Relaxed structures: P-3m1 Nd2O2S(01-11) on Pnma BaH2(100)

2 cells of Nd2O2S(01-11) on 2 of BaH2(100), with [2-1-10] along [010]; the film is strained by +4.3% and +2.7% in the plane and −2.4% along its normal. The learned potential PET-MAD placed the film on the substrate, for up to three pairs of terminations. DFT then relaxed up to 6 Å on each side of the interface, with the rest of the substrate held and the rest of the film rigid, and the same atoms of each slab alone.

The interface (24 Ba, 48 H, 24 Nd, 24 O and 12 S atoms), relaxed in r2SCAN+rVV10:
132
Lattice="4.1273 0 0 0 15.6536 0 0 0 50.4" pbc="T T F"
H 3.101 5.334 6.518
H 3.101 13.16 6.518
H 3.101 0.617 6.857
H 3.101 8.444 6.857
Ba 1.039 6.835 7.451
Ba 1.039 14.662 7.451
Ba 3.099 3.038 7.79
Ba 3.099 10.865 7.79
H 1.033 4.38 8.436
H 1.033 12.206 8.436
H 1.034 1.414 9.094
H 1.034 9.241 9.094
H 3.096 6.381 9.571
H 3.096 14.208 9.571
H 3.097 3.36 10.373
H 3.097 11.187 10.373
Ba 1.035 4.818 11.007
Ba 1.035 12.645 11.007
Ba 3.097 0.873 11.089
Ba 3.097 8.7 11.089
H 1.032 7.278 11.768
H 1.032 15.105 11.768
H 1.032 2.487 12.551
H 1.032 10.314 12.551
H 3.095 5.339 12.948
H 3.095 13.166 12.948
H 3.095 0.549 13.732
H 3.095 8.376 13.732
Ba 1.032 6.934 14.369
Ba 1.032 14.761 14.369
Ba 3.095 3.02 14.504
Ba 3.095 10.847 14.504
H 1.032 4.462 15.141
H 1.032 12.289 15.141
H 1.032 1.426 15.924
H 1.032 9.253 15.924
H 3.095 6.401 16.322
H 3.095 14.228 16.322
H 3.095 3.365 17.105
H 3.095 11.191 17.105
Ba 1.032 4.806 17.742
Ba 1.032 12.633 17.742
Ba 3.095 0.893 17.877
Ba 3.095 8.72 17.877
H 1.032 7.278 18.514
H 1.032 15.105 18.514
H 1.032 2.487 19.297
H 1.032 10.314 19.297
H 3.095 5.339 19.695
H 3.095 13.166 19.695
H 3.095 0.549 20.478
H 3.095 8.376 20.478
Ba 1.091 6.946 21.122
Ba 0.97 14.773 21.121
Ba 2.991 3.008 21.272
Ba 3.194 10.835 21.272
H 0.932 4.466 21.862
H 1.125 12.293 21.861
H 0.724 1.432 22.77
H 1.329 9.259 22.772
H 3.265 6.537 23.073
H 2.916 14.365 23.073
H 2.681 3.378 23.905
H 3.495 11.207 23.905
Ba 0.618 4.768 24.522
Ba 1.431 12.597 24.522
Ba 2.493 0.907 24.8
Ba 3.676 8.734 24.799
H 1.77 6.99 25.494
H 0.266 14.813 25.495
H 0.335 2.463 25.841
H 1.705 10.29 25.84
O 4.106 5.155 27.098
O 2.054 12.982 27.1
Nd 2.045 6.21 27.781
Nd 4.115 14.036 27.782
S 2.131 0.707 27.898
S 4.03 8.533 27.898
Nd 0.018 3.021 28.108
Nd 2.016 10.848 28.108
O 2.058 4.04 28.791
O 4.102 11.866 28.792
O 2.027 6.725 30.074
O 0.005 14.552 30.074
Nd 4.096 7.79 30.75
Nd 2.062 15.616 30.75
S 4.125 2.267 30.911
S 2.034 10.093 30.912
Nd 2.044 4.553 31.071
Nd 4.116 12.379 31.071
O 4.102 5.596 31.744
O 2.058 13.422 31.744
O 2.045 0.441 33.061
O 4.109 8.268 33.061
Nd 4.11 1.555 33.762
Nd 2.046 9.382 33.762
S 2.047 3.802 33.894
S 4.111 11.629 33.894
Nd 4.114 6.053 34.029
Nd 2.05 13.88 34.029
O 2.05 7.167 34.734
O 4.113 14.993 34.734
O 4.109 2.024 36.049
O 2.045 9.85 36.049
Nd 2.046 3.138 36.75
Nd 4.11 10.964 36.75
S 4.111 5.385 36.882
S 2.047 13.211 36.882
Nd 2.05 7.635 37.017
Nd 4.114 15.462 37.017
O 2.05 0.922 37.722
O 4.113 8.749 37.722
O 2.047 3.546 39.093
O 4.111 11.373 39.093
Nd 4.109 4.627 39.773
Nd 2.045 12.454 39.773
S 2.046 6.914 39.944
S 4.11 14.741 39.944
Nd 2.048 1.367 40.133
Nd 4.112 9.194 40.133
O 4.114 2.462 40.857
O 2.05 10.289 40.857
O 4.111 5.139 42.047
O 2.048 12.965 42.047
Nd 2.044 6.164 42.778
Nd 4.108 13.99 42.778
S 2.045 0.596 43.122
S 4.109 8.423 43.122
Nd 4.112 2.979 43.173
Nd 2.048 10.806 43.173
O 2.049 4.048 43.667
O 4.113 11.875 43.667

The strained slab of P-3m1 Nd2O2S(01-11) alone (24 Nd, 24 O and 12 S atoms), relaxed in r2SCAN+rVV10:
60
Lattice="4.1273 0 0 0 15.6536 0 0 0 30.24" pbc="T T F"
O 4.102 5.115 7.028
O 2.038 12.942 7.028
S 2.038 0.74 7.549
Nd 2.038 6.132 7.522
S 4.102 8.567 7.549
Nd 4.102 13.958 7.522
Nd 4.102 2.986 7.908
Nd 2.038 10.812 7.908
O 2.038 3.994 8.59
O 4.102 11.821 8.59
O 2.039 6.709 9.772
O 4.102 14.536 9.772
Nd 4.102 7.781 10.446
Nd 2.038 15.608 10.446
S 4.102 2.258 10.652
S 2.038 10.085 10.652
Nd 2.039 4.552 10.82
Nd 4.103 12.379 10.82
O 4.103 5.599 11.471
O 2.039 13.426 11.471
O 2.036 0.428 12.793
O 4.1 8.255 12.793
Nd 4.101 1.543 13.494
Nd 2.037 9.369 13.494
S 2.038 3.789 13.626
S 4.102 11.616 13.626
Nd 4.105 6.04 13.761
Nd 2.042 13.867 13.761
O 2.041 7.154 14.466
O 4.105 14.981 14.466
O 4.1 2.011 15.781
O 2.036 9.838 15.781
Nd 2.037 3.125 16.481
Nd 4.101 10.952 16.481
S 4.102 5.372 16.614
S 2.038 13.199 16.614
Nd 2.042 7.623 16.749
Nd 4.105 15.449 16.749
O 2.041 0.909 17.454
O 4.105 8.736 17.454
O 2.038 3.534 18.824
O 4.102 11.361 18.824
Nd 4.1 4.614 19.505
Nd 2.037 12.441 19.505
S 2.037 6.901 19.675
S 4.101 14.728 19.675
Nd 2.039 1.354 19.864
Nd 4.103 9.181 19.864
O 4.105 2.449 20.589
O 2.041 10.276 20.589
O 4.103 5.126 21.779
O 2.039 12.953 21.779
Nd 2.036 6.151 22.51
Nd 4.099 13.978 22.51
S 2.037 0.584 22.853
Nd 4.103 2.966 22.904
S 4.1 8.411 22.853
Nd 2.039 10.793 22.904
O 2.041 4.035 23.399
O 4.104 11.862 23.399
